Relaxed surfaces of Ba2Zn5Ge3 (P4mm)

Miller indices refer to the conventional cell with roughly a = 4.5 Å, c = 10.8 Å. A slab's termination, or an adsorbate's site, needn't be the most stable one. Unless it was free, the lattice is the bulk crystal's, which may come from another functional.

A (103) slab (8 Ba, 12 Ge and 20 Zn atoms), relaxed in r2SCAN+rVV10 with the first 20 atoms held:
40
Lattice="4.4289 0 0 0 17.1202 0 0 0 25.5821" pbc="T T F"
Zn 2.214 8.518 10.7
Zn 0 17.073 10.693
Ge 2.214 5.917 11.01
Ge 0 14.469 11
Ba 0 3.346 11.357
Ba 2.214 11.968 11.434
Ge 2.214 0.815 11.754
Zn 0 9.373 11.752
Zn 0 6.8 12.096
Zn 2.214 15.354 12.089
Zn 2.214 5.081 13.493
Zn 0 13.636 13.486
Ge 2.214 2.48 13.803
Ge 0 11.032 13.793
Ba 2.214 8.531 14.227
Ba 0 17.029 14.15
Zn 0 5.936 14.545
Ge 2.214 14.498 14.547
Zn 0 3.362 14.889
Zn 2.214 11.917 14.882
Ge 0 0.753 8.249
Zn 0 3.238 8.23
Zn 2.214 11.86 8.214
Ge 2.214 9.363 8.315
Ba 0 6.843 8.475
Ba 2.214 15.48 8.487
Ge 2.214 4.347 8.832
Zn 0 12.813 9.035
Zn 0 10.278 9.135
Zn 2.214 1.754 9.205
Zn 2.214 1.497 16.425
Zn 0 10.051 16.418
Ge 0 7.446 16.691
Ge 2.214 16.03 16.694
Zn 0 2.372 17.121
Ba 2.214 5.036 17.115
Ba 0 13.448 17.056
Ge 2.214 11.048 17.302
Zn 2.214 8.544 17.363
Zn 0 17.021 17.356

A (111) slab (16 Ba, 24 Ge and 40 Zn atoms), relaxed in r2SCAN+rVV10 with the first 28 atoms held:
80
Lattice="6.2634 0 0 0 22.483 0 0 0 27.8309" pbc="T T F"
Ge 0 10.757 12.022
Ge 3.132 21.998 12.022
Zn 1.566 6.471 12.409
Zn 4.698 6.471 12.409
Zn 1.566 17.713 12.409
Zn 4.698 17.713 12.409
Zn 0 2.161 12.789
Zn 3.132 13.403 12.789
Ba 3.132 3.496 13.176
Ba 0 14.737 13.176
Ge 0 4.687 13.522
Ge 3.132 15.929 13.522
Zn 1.566 0.423 13.915
Zn 4.698 0.423 13.915
Zn 1.566 11.664 13.915
Zn 4.698 11.664 13.915
Ge 3.132 7.349 14.294
Ge 0 18.59 14.294
Ba 0 8.585 14.653
Ba 3.132 19.827 14.653
Ge 3.132 9.884 15.03
Ge 0 21.126 15.03
Zn 1.566 5.599 15.417
Zn 4.698 5.599 15.417
Zn 1.566 16.84 15.417
Zn 4.698 16.84 15.417
Zn 3.132 1.289 15.797
Zn 0 12.53 15.797
Ge 0 20.028 8.224
Ba 3.132 21.066 8.24
Ge 3.132 9.163 8.322
Zn 1.872 1.66 8.364
Zn 4.392 1.66 8.364
Ba 0 10.444 8.539
Ge 0 0.132 8.878
Ge 3.132 11.59 9.126
Zn 1.735 7.536 9.581
Zn 4.529 7.536 9.581
Zn 1.408 18.585 9.674
Zn 4.856 18.585 9.674
Ba 3.132 15.439 9.93
Zn 3.132 3.097 9.967
Ba 0 4.427 10.019
Zn 0 14.175 10.149
Ge 3.132 5.585 10.389
Ge 0 16.686 10.403
Zn 1.486 1.283 10.933
Zn 4.778 1.283 10.933
Zn 1.621 12.468 10.934
Zn 4.642 12.468 10.934
Ge 0 8.223 11.288
Ge 3.132 19.443 11.282
Ba 0 20.788 11.709
Ba 3.132 9.542 11.788
Ba 0 2.567 15.986
Ba 3.132 13.808 16.042
Ge 3.132 3.813 16.549
Ge 0 15.062 16.512
Zn 1.556 10.846 16.893
Zn 4.708 10.846 16.893
Zn 1.585 22.008 16.872
Zn 4.678 22.008 16.872
Ge 3.132 17.898 17.4
Ge 0 6.445 17.451
Ba 3.132 7.487 17.711
Ba 0 19.076 17.849
Ge 3.132 20.395 18.019
Ge 0 8.984 18.117
Zn 1.713 15.954 18.157
Zn 4.551 15.954 18.157
Zn 1.403 4.476 18.295
Zn 4.861 4.476 18.295
Zn 0 0.738 18.425
Zn 3.132 12.117 18.723
Ba 3.132 1.658 19.332
Zn 1.862 10.094 19.379
Zn 4.402 10.094 19.379
Ba 0 13.311 19.457
Ge 0 2.94 19.624
Ge 3.132 14.511 19.573

A (112) slab (8 Ba, 12 Ge and 20 Zn atoms), relaxed in r2SCAN+rVV10 with the first 20 atoms held:
40
Lattice="6.2634 0 0 0 12.4817 0 0 0 25.2529" pbc="T T F"
Zn 3.132 1.946 10.609
Ge 3.132 8.19 10.61
Ba 0 3.148 11.306
Zn 1.566 6.221 11.279
Zn 4.698 6.221 11.279
Ba 0 9.304 11.257
Zn 1.566 12.469 11.283
Zn 4.698 12.469 11.283
Ge 3.132 4.221 11.929
Ge 3.132 10.473 11.935
Zn 0 0.375 13.318
Ge 0 6.618 13.319
Ba 3.132 1.577 14.015
Zn 1.566 4.65 13.987
Zn 4.698 4.65 13.987
Ba 3.132 7.732 13.965
Zn 1.566 10.898 13.992
Zn 4.698 10.898 13.992
Ge 0 2.65 14.638
Ge 0 8.902 14.644
Ge 0 9.587 7.806
Zn 0 3.333 8.216
Ba 3.132 10.763 8.306
Ba 3.132 4.681 8.481
Zn 1.46 7.792 8.745
Zn 4.803 7.792 8.745
Zn 1.521 1.389 8.776
Zn 4.742 1.389 8.776
Ge 0 5.772 9.061
Ge 0 11.865 9.127
Zn 3.132 11.514 16.061
Ge 3.132 5.18 16.174
Zn 1.774 9.349 16.41
Zn 4.489 9.349 16.41
Zn 1.692 3.116 16.525
Zn 4.572 3.116 16.525
Ba 0 6.3 16.923
Ba 0 0.115 17.028
Ge 3.132 1.26 17.384
Ge 3.132 7.514 17.464

A (100) slab (6 Ba, 9 Ge and 15 Zn atoms), relaxed in r2SCAN+rVV10 with the first 10 atoms held:
30
Lattice="4.4289 0 0 0 10.7965 0 0 0 26.8723" pbc="T T F"
Zn 2.214 2.711 12.329
Zn 0 4.067 12.329
Ge 0 6.697 12.329
Zn 2.214 8.101 12.329
Ba 0 10.756 12.329
Ge 2.214 1.312 14.543
Zn 0 2.711 14.543
Ba 2.214 5.457 14.543
Zn 0 8.101 14.543
Ge 2.214 9.468 14.543
Zn 2.214 7.925 7.849
Ba 0 10.745 7.81
Zn 0 4.217 7.889
Ge 0 6.834 7.868
Zn 2.214 2.844 8.003
Ge 2.214 9.496 9.989
Ge 2.214 1.304 10.094
Zn 0 2.713 10.089
Ba 2.214 5.454 10.114
Zn 0 8.09 10.141
Ba 0 10.767 16.735
Zn 2.214 2.661 16.764
Zn 0 4.06 16.81
Zn 2.214 8.124 16.778
Ge 0 6.681 16.902
Zn 0 2.516 18.857
Zn 0 8.326 18.933
Ge 2.214 1.329 19.018
Ge 2.214 9.475 19.035
Ba 2.214 5.415 19.104

A (111) slab (8 Ba, 12 Ge and 20 Zn atoms), relaxed in r2SCAN+rVV10 with the first 15 atoms held:
40
Lattice="6.2634 0 0 3.1317 11.2415 0 0 0 27.4375" pbc="T T F"
Ba 3.132 9.458 11.645
Ge 6.263 10.757 12.022
Zn 4.698 6.471 12.409
Zn 7.829 6.471 12.409
Zn 6.263 2.161 12.789
Ba 3.132 3.496 13.176
Ge 6.263 4.687 13.522
Zn 1.566 0.423 13.915
Zn 4.698 0.423 13.915
Ge 3.132 7.349 14.294
Ba 6.263 8.585 14.653
Ge 3.132 9.884 15.03
Zn 1.566 5.599 15.417
Zn 4.698 5.599 15.417
Zn 3.132 1.289 15.797
Ge 3.132 8.765 8.182
Ba 6.263 9.767 8.151
Zn 1.88 1.598 8.363
Zn 4.384 1.598 8.363
Ge 6.263 0.091 8.855
Zn 4.549 7.327 9.628
Zn 7.978 7.327 9.628
Zn 3.132 2.994 9.997
Ba 6.263 4.322 10.02
Ge 3.132 5.46 10.437
Zn 1.453 1.227 10.937
Zn 4.811 1.227 10.937
Ge 6.263 8.195 11.266
Ba 6.263 2.568 15.98
Ge 3.132 3.826 16.518
Zn 4.724 10.757 16.898
Zn 7.803 10.757 16.898
Ge 6.263 6.597 17.419
Ba 3.132 7.789 17.843
Ge 6.263 9.115 18.02
Zn 1.402 4.612 18.209
Zn 4.861 4.612 18.209
Zn 6.263 0.777 18.429
Ba 3.132 1.791 19.308
Ge 6.263 3.057 19.54

A (102) slab (12 Ba, 18 Ge and 30 Zn atoms), relaxed in r2SCAN+rVV10 with the first 26 atoms held:
60
Lattice="8.8578 0 0 0 13.9651 0 0 0 26.1014" pbc="T T F"
Zn 2.214 6.263 11.319
Zn 6.643 6.263 11.319
Zn 2.214 13.252 11.324
Zn 6.643 13.252 11.324
Ba 2.214 2.814 11.353
Ba 6.643 2.814 11.353
Ge 2.214 10.766 12.149
Ge 6.643 10.766 12.149
Zn 0 0.335 12.184
Zn 4.429 0.335 12.184
Zn 0 4.858 13.031
Zn 4.429 4.858 13.031
Ba 0 8.315 13.003
Ba 4.429 8.315 13.003
Zn 0 11.847 13.036
Zn 4.429 11.847 13.036
Ge 0 2.368 13.852
Ge 4.429 2.368 13.852
Ge 2.214 5.915 13.898
Ge 6.643 5.915 13.898
Zn 2.214 3.454 14.743
Zn 6.643 3.454 14.743
Zn 2.214 10.443 14.748
Zn 6.643 10.443 14.748
Ba 2.214 0.005 14.777
Ba 6.643 0.005 14.777
Ba 6.643 5.904 8.039
Zn 2.214 2.124 8.219
Zn 6.643 2.261 8.187
Zn 0.067 3.32 8.763
Zn 4.362 3.32 8.763
Ge 2.214 13.617 8.823
Ge 6.643 13.731 8.83
Zn 0.018 0.798 9.222
Zn 4.411 0.798 9.222
Ba 4.441 11.235 9.535
Ba 8.846 11.235 9.535
Zn 0.085 7.682 9.817
Zn 4.344 7.682 9.817
Ge 6.643 8.701 10.253
Ge 0.024 5.241 10.38
Ge 4.404 5.241 10.38
Ge 2.214 8.788 10.389
Zn 4.441 11.6 15.634
Zn 8.846 11.6 15.634
Ge 2.214 7.99 15.701
Ge 6.643 7.954 15.666
Zn 4.469 9.145 16.096
Zn 8.818 9.145 16.096
Ba 4.434 5.473 16.547
Ba 8.853 5.473 16.547
Zn 4.435 1.952 16.583
Zn 8.852 1.952 16.583
Ge 2.214 3.087 17.304
Ge 6.643 3.093 17.303
Ge 0 13.431 17.392
Ge 4.429 13.431 17.392
Zn 6.643 0.624 17.89
Zn 2.214 0.661 17.876
Ba 2.214 11.103 18.158

A (113) slab (10 Ba, 15 Ge and 25 Zn atoms), relaxed in r2SCAN+rVV10 with the first 19 atoms held:
50
Lattice="6.2634 0 0 3.1317 14.3119 0 0 0 27.2784" pbc="T T F"
Ge 3.132 7.143 11.446
Zn 1.566 5.083 11.729
Zn 4.698 5.083 11.729
Ge 3.132 2.996 11.989
Ba 6.263 8.114 12.291
Zn 3.132 13.268 12.625
Zn 4.698 11.218 12.916
Zn 7.829 11.218 12.916
Ge 3.132 9.134 13.179
Ba 3.132 0.005 13.537
Ge 6.263 5.087 13.808
Zn 1.566 3.027 14.092
Zn 4.698 3.027 14.092
Ge 6.263 0.941 14.352
Ba 3.132 6.058 14.653
Zn 6.263 11.213 14.987
Zn 4.698 9.162 15.278
Zn 7.829 9.162 15.278
Ge 6.263 7.078 15.541
Zn 6.263 2.923 8.12
Zn 1.523 0.967 8.45
Zn 4.74 0.964 8.453
Ba 3.132 4.146 8.671
Ge 3.133 13.361 8.908
Ge 6.264 9.073 8.954
Ge 6.263 5.054 9.522
Zn 4.827 7.13 9.556
Zn 7.7 7.13 9.556
Ba 3.132 10.154 9.6
Zn 3.13 1.014 10.367
Zn 4.931 13.105 10.588
Zn 7.597 13.108 10.589
Ge 6.265 10.956 10.802
Ba 6.263 2.039 11.271
Ba 3.132 12.228 15.729
Ge 3.132 3.029 16.232
Zn 1.47 0.984 16.513
Zn 4.793 0.984 16.512
Ge 6.264 13.232 16.711
Ba 6.263 4.101 17.155
Zn 1.781 7.15 17.384
Zn 4.483 7.152 17.385
Zn 3.131 9.336 17.398
Ge 3.132 5.1 18.007
Ba 6.263 10.263 18.506
Zn 4.499 13.256 18.542
Zn 8.028 13.255 18.543
Ge 6.263 1.065 18.717
Ge 3.132 11.241 19.059
Ba 3.132 1.95 19.382

A (215) slab (16 Ba, 24 Ge and 40 Zn atoms), relaxed in r2SCAN+rVV10 with the first 32 atoms held:
80
Lattice="9.9033 0 0 0 14.6506 0 0 0 26.7529" pbc="T T F"
Ba 6.932 2.004 11.221
Ba 1.981 9.402 11.155
Ge 3.961 0.42 11.33
Ge 8.913 7.736 11.339
Zn 5.942 13.367 11.549
Zn 0.99 6.035 11.555
Zn 3.961 6.705 12.285
Zn 8.913 14.036 12.279
Zn 5.942 5.036 12.471
Ge 0.99 12.359 12.474
Ba 7.923 10.741 12.614
Ba 2.971 3.343 12.681
Ge 0 1.759 12.79
Ge 4.952 9.075 12.798
Zn 1.981 0.055 13.009
Zn 6.932 7.374 13.014
Zn 4.952 0.725 13.738
Zn 0 8.044 13.744
Zn 1.981 6.375 13.931
Ge 6.932 13.698 13.933
Ba 8.913 4.682 14.14
Ba 3.961 12.08 14.074
Ge 5.942 3.098 14.249
Ge 0.99 10.414 14.258
Zn 7.923 1.394 14.468
Zn 2.971 8.713 14.474
Zn 0.99 2.064 15.198
Zn 5.942 9.383 15.204
Ge 2.971 0.386 15.393
Zn 7.923 7.714 15.391
Ba 0 13.418 15.533
Ba 4.952 6.02 15.6
Ge 2.91 8.421 7.969
Zn 5.941 2.892 8.236
Ba 0.03 6.732 8.154
Zn 1.059 10.138 8.225
Ba 4.924 13.913 8.234
Zn 7.814 1.133 8.334
Ge 1.991 12.465 8.324
Ge 6.938 5.151 8.492
Zn 3.704 10.66 8.747
Zn 8.705 3.435 8.833
Ge 8.832 9.632 9.45
Ba 5.888 8.098 9.501
Zn 7.054 11.369 9.525
Ba 0.99 0.692 9.626
Zn 2.1 4.139 9.579
Zn 3.953 2.41 9.68
Ge 2.928 6.525 9.82
Ge 7.926 13.694 9.807
Zn 4.881 4.792 10.014
Zn 0.004 11.993 9.963
Zn 7.911 5.416 10.848
Zn 2.912 12.693 10.758
Zn 0.016 3.727 11.04
Ge 4.964 11.061 10.96
Ge 6.958 11.738 15.73
Ge 1.951 4.413 15.777
Zn 8.851 9.964 15.773
Zn 4.03 2.75 16.008
Zn 2.156 10.73 16.695
Zn 6.958 3.426 16.822
Ge 8.946 1.663 16.95
Zn 3.982 8.905 16.942
Zn 4.852 11.276 17.117
Ba 5.993 0.108 17.188
Zn 9.753 4.047 17.237
Ge 7.999 5.829 17.23
Ge 3.11 13.122 17.241
Ba 1.045 7.34 17.28
Zn 3.242 4.786 18.007
Zn 9.877 10.517 17.977
Zn 7.996 12.138 18.067
Ge 4.95 2.987 18.406
Zn 5.904 5.323 18.544
Zn 0.985 12.772 18.45
Ba 1.986 1.49 18.55
Ge 4.047 7.045 18.705
Ba 6.869 8.684 18.666
Ge 8.971 14.324 18.793

A (113) slab (20 Ba, 30 Ge and 50 Zn atoms), relaxed in r2SCAN+rVV10 with the first 38 atoms held:
100
Lattice="12.5268 0 0 3.1317 14.3119 0 0 0 27.6123" pbc="T T F"
Ge 6.263 9.198 11.78
Ge 12.527 9.198 11.78
Zn 1.566 7.139 12.063
Zn 4.698 7.139 12.063
Zn 7.829 7.139 12.063
Zn 10.961 7.139 12.063
Ge 6.263 5.052 12.323
Ge 12.527 5.052 12.323
Ba 3.132 10.17 12.625
Ba 9.395 10.17 12.625
Zn 3.132 1.012 12.959
Zn 9.395 1.012 12.959
Zn 4.698 13.273 13.25
Zn 7.829 13.273 13.25
Zn 10.961 13.273 13.25
Zn 14.093 13.273 13.25
Ge 6.263 11.19 13.513
Ge 12.527 11.19 13.513
Ba 6.263 2.06 13.871
Ba 12.527 2.06 13.871
Ge 3.132 7.143 14.142
Ge 9.395 7.143 14.142
Zn 1.566 5.083 14.426
Zn 4.698 5.083 14.426
Zn 7.829 5.083 14.426
Zn 10.961 5.083 14.426
Ge 3.132 2.996 14.685
Ge 9.395 2.996 14.685
Ba 6.263 8.114 14.987
Ba 12.527 8.114 14.987
Zn 3.132 13.268 15.321
Zn 9.395 13.268 15.321
Zn 4.698 11.218 15.612
Zn 7.829 11.218 15.612
Zn 10.961 11.218 15.612
Zn 14.093 11.218 15.612
Ge 3.132 9.134 15.875
Ge 9.395 9.134 15.875
Ba 3.134 14.224 7.898
Zn 11.142 3.055 8.547
Zn 9.476 4.93 8.486
Zn 3.052 4.951 8.497
Zn 1.403 3.057 8.55
Zn 4.515 2.926 8.859
Zn 7.998 2.919 8.858
Ge 2.891 1.056 9.001
Ge 9.638 1.062 8.993
Ba 6.264 6.142 9.025
Ba 12.527 6.247 8.99
Ge 9.389 11.14 9.312
Ge 3.14 11.154 9.258
Ge 3.142 7.112 9.877
Ge 9.385 7.095 9.866
Zn 4.595 9.193 9.853
Zn 7.952 9.179 9.881
Zn 10.816 9.183 9.891
Zn 14.221 9.201 9.862
Ba 6.314 12.195 10.064
Ba 12.476 12.19 10.06
Zn 12.53 2.996 10.691
Zn 6.26 3.086 10.666
Zn 4.804 0.932 10.792
Zn 7.726 0.932 10.791
Zn 1.419 0.84 11.03
Zn 11.106 0.84 11.025
Ge 3.131 13.03 11.134
Ge 9.398 13.127 11.106
Ba 3.1 4.067 11.569
Ba 9.427 4.062 11.565
Ba 6.256 14.295 16.077
Ba 12.534 14.305 16.079
Ge 6.266 5.136 16.548
Ge 12.524 5.123 16.57
Zn 4.625 3.048 16.817
Zn 7.902 3.05 16.82
Ge 12.529 0.921 17.022
Ge 6.261 0.956 17.026
Zn 1.544 3.055 16.955
Zn 10.985 3.059 16.964
Ba 3.073 6.151 17.6
Ba 9.456 6.153 17.605
Zn 4.912 9.203 17.713
Zn 7.615 9.201 17.714
Zn 11.182 9.246 17.681
Zn 13.872 9.249 17.681
Zn 6.264 11.394 17.734
Zn 12.526 11.432 17.726
Ge 6.26 7.139 18.335
Ge 12.531 7.234 18.335
Zn 1.773 1.016 18.828
Zn 10.762 1.018 18.83
Zn 4.515 0.971 18.868
Zn 8.005 0.972 18.869
Ba 3.131 12.312 18.874
Ba 9.397 12.302 18.856
Ge 3.182 3.108 18.956
Ge 9.344 3.104 18.961
Ge 6.265 13.285 19.399
Ge 12.526 13.301 19.418
Ba 6.262 3.988 19.734

A (223) slab (16 Ba, 24 Ge and 40 Zn atoms), relaxed in r2SCAN+rVV10 with the first 32 atoms held:
80
Lattice="6.2634 0 0 3.1317 23.5483 0 0 0 27.6169" pbc="T T F"
Zn 1.566 4.304 11.662
Zn 4.698 4.304 11.662
Ge 3.132 8.604 11.825
Ba 6.263 1.255 12.043
Ge 6.263 17.333 12.207
Zn 4.698 21.661 12.383
Zn 7.829 21.661 12.383
Ge 3.132 2.393 12.538
Ba 3.132 18.513 12.721
Zn 6.263 11.13 12.924
Zn 4.698 15.454 13.098
Zn 7.829 15.454 13.098
Ge 6.263 19.753 13.261
Ba 3.132 12.404 13.479
Ge 6.263 4.934 13.643
Zn 1.566 9.262 13.819
Zn 4.698 9.262 13.819
Ge 6.263 13.542 13.974
Ba 3.132 6.114 14.157
Zn 3.132 22.28 14.36
Zn 1.566 3.055 14.533
Zn 4.698 3.055 14.533
Ge 6.263 7.354 14.697
Ba 3.132 0.006 14.914
Ge 3.132 16.083 15.079
Zn 4.698 20.412 15.255
Zn 7.829 20.412 15.255
Ge 6.263 1.143 15.409
Ba 6.263 17.264 15.593
Zn 3.132 9.881 15.796
Zn 4.698 14.204 15.969
Zn 7.829 14.204 15.969
Ge 6.27 7.292 7.882
Ba 3.121 8.521 8.253
Zn 4.762 11.441 8.576
Zn 6.268 1.045 8.957
Zn 1.417 5.592 9.016
Zn 4.866 5.602 9.03
Ge 6.32 9.625 8.989
Ba 3.141 2.447 9.069
Ge 3.136 18.428 9.251
Ge 6.274 3.581 9.515
Ba 6.267 19.614 9.611
Zn 4.707 22.778 9.779
Zn 7.824 22.778 9.777
Zn 3.174 12.361 10.193
Ge 3.13 20.841 10.321
Zn 7.967 16.748 10.413
Zn 4.579 16.752 10.406
Ba 6.307 13.684 10.469
Ge 3.137 6.164 10.773
Zn 1.59 10.51 10.869
Zn 4.73 10.419 11.041
Ge 3.152 14.77 10.999
Ba 6.277 7.422 11.412
Zn 6.265 23.544 11.616
Ge 3.134 18.53 16.105
Ba 6.259 11.13 16.208
Ge 3.127 3.71 16.647
Zn 1.561 8.056 16.565
Zn 4.77 8.026 16.781
Ge 3.146 12.319 16.838
Ba 6.259 4.857 17.17
Zn 6.265 21.249 17.226
Zn 1.661 1.738 17.272
Zn 4.595 1.741 17.266
Ge 3.183 6.149 17.48
Zn 4.898 19.154 17.819
Zn 7.636 19.157 17.821
Ge 6.272 15.029 18.078
Ba 3.132 22.407 18.082
Ge 3.132 0.03 18.33
Zn 6.329 9.014 18.613
Zn 4.868 13.011 18.59
Zn 7.699 13.009 18.585
Ba 3.14 16.197 18.679
Zn 1.619 7.175 19.064
Ge 6.271 17.488 19.089
Ba 3.19 10.163 19.484
Ge 6.294 11.307 19.699

A (110) slab (8 Ba, 12 Ge and 20 Zn atoms), relaxed in r2SCAN+rVV10 with the first 16 atoms held:
40
Lattice="6.2634 0 0 0 10.7965 0 0 0 28.3268" pbc="T T F"
Ge 3.132 1.312 12.598
Zn 0 4.067 12.598
Ba 3.132 5.457 12.598
Ge 0 6.697 12.598
Ge 3.132 9.468 12.598
Ba 0 10.756 12.598
Zn 1.566 2.711 14.163
Zn 4.698 2.711 14.163
Zn 1.566 8.101 14.163
Zn 4.698 8.101 14.163
Ge 0 1.312 15.729
Zn 3.132 4.067 15.729
Ba 0 5.457 15.729
Ge 3.132 6.697 15.729
Ge 0 9.468 15.729
Ba 3.132 10.756 15.729
Zn 1.226 7.821 8.356
Zn 5.038 7.821 8.356
Ba 0 4.827 9.112
Ba 3.132 0.104 9.329
Ge 3.132 6.63 9.283
Ge 0 1.469 9.492
Ge 0 9.727 9.459
Zn 3.132 4.121 9.841
Zn 1.535 8.098 11.019
Zn 4.728 8.098 11.019
Zn 1.558 2.65 11.133
Zn 4.706 2.65 11.133
Zn 1.571 8.127 17.224
Zn 4.692 8.127 17.224
Zn 1.493 2.693 17.278
Zn 4.77 2.693 17.278
Ge 3.132 1.127 18.739
Ge 0 6.857 18.765
Ge 3.132 9.429 18.848
Zn 0 4.344 18.872
Ba 0 10.525 19.083
Ba 3.132 6.203 19.411
Zn 1.844 3.042 19.838
Zn 4.42 3.042 19.838

A (223) slab (16 Ba, 24 Ge and 40 Zn atoms), relaxed in r2SCAN+rVV10 with the first 32 atoms held:
80
Lattice="6.2634 0 0 3.1317 23.5483 0 0 0 27.6232" pbc="T T F"
Zn 1.566 0.612 11.666
Zn 4.698 0.612 11.666
Ge 3.132 4.892 11.821
Ba 3.132 21.012 12.005
Zn 6.263 13.629 12.207
Zn 4.698 17.953 12.381
Zn 7.829 17.953 12.381
Ge 6.263 22.252 12.544
Ba 3.132 14.903 12.762
Ge 6.263 7.433 12.927
Zn 1.566 11.761 13.102
Zn 4.698 11.761 13.102
Ge 6.263 16.041 13.257
Ba 3.132 8.613 13.44
Zn 6.263 1.23 13.643
Zn 1.566 5.554 13.817
Zn 4.698 5.554 13.817
Ge 6.263 9.853 13.98
Ba 3.132 2.504 14.198
Ge 3.132 18.582 14.362
Zn 4.698 22.911 14.538
Zn 7.829 22.911 14.538
Ge 6.263 3.642 14.693
Ba 6.263 19.763 14.876
Zn 3.132 12.38 15.079
Zn 4.698 16.703 15.253
Zn 7.829 16.703 15.253
Ge 3.132 21.003 15.416
Ba 6.263 13.654 15.634
Ge 3.132 6.183 15.798
Zn 1.566 10.512 15.974
Zn 4.698 10.512 15.974
Ba 3.132 4.525 8.123
Zn 1.909 7.521 8.24
Zn 4.354 7.521 8.24
Zn 6.264 3.517 8.313
Ge 3.132 20.9 8.525
Ge 6.263 6.086 8.754
Ba 6.264 22.106 8.903
Zn 1.512 1.675 9.129
Zn 4.752 1.675 9.128
Zn 3.133 14.752 9.625
Ge 3.132 23.272 9.614
Zn 4.563 19.213 9.667
Zn 7.964 19.213 9.666
Ba 6.264 16.121 9.76
Ge 3.132 8.773 10.074
Ge 3.131 17.236 10.246
Ba 6.263 9.828 10.418
Zn 4.74 12.964 10.351
Zn 7.788 12.965 10.351
Zn 3.132 2.485 10.898
Zn 1.597 6.782 10.901
Zn 4.667 6.782 10.901
Ge 3.132 11.112 11.102
Ba 6.263 3.809 11.408
Ge 6.264 19.787 11.443
Ba 6.264 7.279 16.142
Ge 3.132 14.817 16.145
Zn 3.132 0.163 16.518
Zn 1.555 4.305 16.699
Zn 4.709 4.306 16.699
Ge 3.132 8.571 16.815
Zn 4.89 21.642 17.143
Zn 7.637 21.642 17.143
Ge 6.263 17.475 17.365
Ba 6.264 1.404 17.502
Ge 3.132 2.496 17.489
Zn 6.263 11.346 17.956
Zn 4.832 15.461 17.969
Zn 7.694 15.461 17.969
Ba 3.132 18.667 17.975
Ge 6.264 19.934 18.372
Zn 1.319 9.179 18.462
Zn 4.945 9.18 18.463
Ge 6.264 5.066 18.591
Ba 3.132 12.525 18.751
Ge 6.263 13.708 19.034
Ba 3.132 5.99 19.292
Ge 6.264 7.368 19.648

A (221) slab (14 Ba, 21 Ge and 35 Zn atoms), relaxed in r2SCAN+rVV10 with the first 27 atoms held:
70
Lattice="6.2634 0 0 3.1317 21.8188 0 0 0 26.446" pbc="T T F"
Ge 6.263 19.606 11.196
Ba 3.132 20.88 11.38
Ge 3.132 0.399 11.574
Zn 4.698 12.693 11.775
Zn 7.829 12.693 11.775
Zn 6.263 3.126 11.97
Ba 3.132 4.501 12.169
Ge 6.263 5.729 12.347
Zn 4.698 18.027 12.549
Zn 7.829 18.027 12.549
Ge 3.132 8.471 12.745
Ba 6.263 9.746 12.93
Ge 3.132 11.084 13.124
Zn 1.566 1.559 13.325
Zn 4.698 1.559 13.325
Zn 6.263 13.811 13.52
Ba 3.132 15.186 13.719
Ge 6.263 16.414 13.897
Zn 1.566 6.893 14.099
Zn 4.698 6.893 14.099
Ge 3.132 19.156 14.295
Ba 6.263 20.43 14.48
Ge 3.132 21.769 14.674
Zn 4.698 12.244 14.875
Zn 7.829 12.244 14.875
Zn 3.132 2.676 15.069
Ba 6.263 4.052 15.269
Ge 3.132 20.116 8.075
Ba 6.263 21.421 8.127
Zn 1.206 7.21 8.236
Zn 5.058 7.21 8.236
Ge 6.263 0.803 8.54
Ba 6.263 4.152 8.486
Ge 3.132 6.029 9.064
Zn 1.878 12.916 9.125
Zn 4.385 12.916 9.125
Zn 3.132 3.485 9.262
Zn 4.584 18.668 9.509
Zn 7.943 18.668 9.509
Ge 6.263 8.951 9.621
Ba 3.132 9.893 9.686
Ge 6.263 11.527 9.934
Zn 1.52 1.881 10.313
Zn 4.743 1.881 10.313
Ba 6.263 15.715 10.46
Zn 3.132 14.445 10.615
Ge 3.132 16.936 10.664
Zn 1.51 7.259 10.996
Zn 4.753 7.259 10.996
Ge 3.132 5.293 15.466
Zn 4.703 17.638 15.598
Zn 7.824 17.638 15.598
Ge 6.263 7.995 16.025
Ba 3.132 9.299 16.152
Ge 6.263 10.517 16.155
Zn 1.566 1.072 16.417
Zn 4.697 1.072 16.417
Zn 3.132 13.671 16.672
Ge 3.132 16.165 16.924
Zn 1.484 6.268 17.184
Zn 4.779 6.268 17.184
Ge 6.263 18.836 17.343
Zn 4.974 12.279 17.488
Zn 7.553 12.279 17.488
Ba 6.263 15.472 17.527
Ba 3.132 19.841 17.736
Ge 6.263 21.314 17.662
Zn 6.263 2.488 17.835
Ba 3.132 3.548 18.543
Ge 6.263 4.904 18.664

A (001) slab (4 Ba, 6 Ge and 10 Zn atoms), relaxed in r2SCAN+rVV10 with the first 6 atoms held:
20
Lattice="6.2634 0 0 0 6.2634 0 0 0 26.5965" pbc="T T F"
Zn 0 0 12.007
Zn 3.132 3.132 12.007
Ba 3.132 0 13.397
Ba 0 3.132 13.397
Ge 0 0 14.638
Ge 3.132 3.132 14.638
Ba 0 0 8.152
Ge 3.132 0 9.315
Ge 0 3.132 9.315
Zn 1.672 1.672 10.587
Zn 4.592 1.672 10.587
Zn 1.672 4.592 10.587
Zn 4.592 4.592 10.587
Zn 1.503 1.503 16.087
Zn 4.76 1.503 16.087
Zn 1.503 4.76 16.087
Zn 4.76 4.76 16.087
Ge 3.132 0 17.419
Ge 0 3.132 17.419
Ba 3.132 3.132 18.59
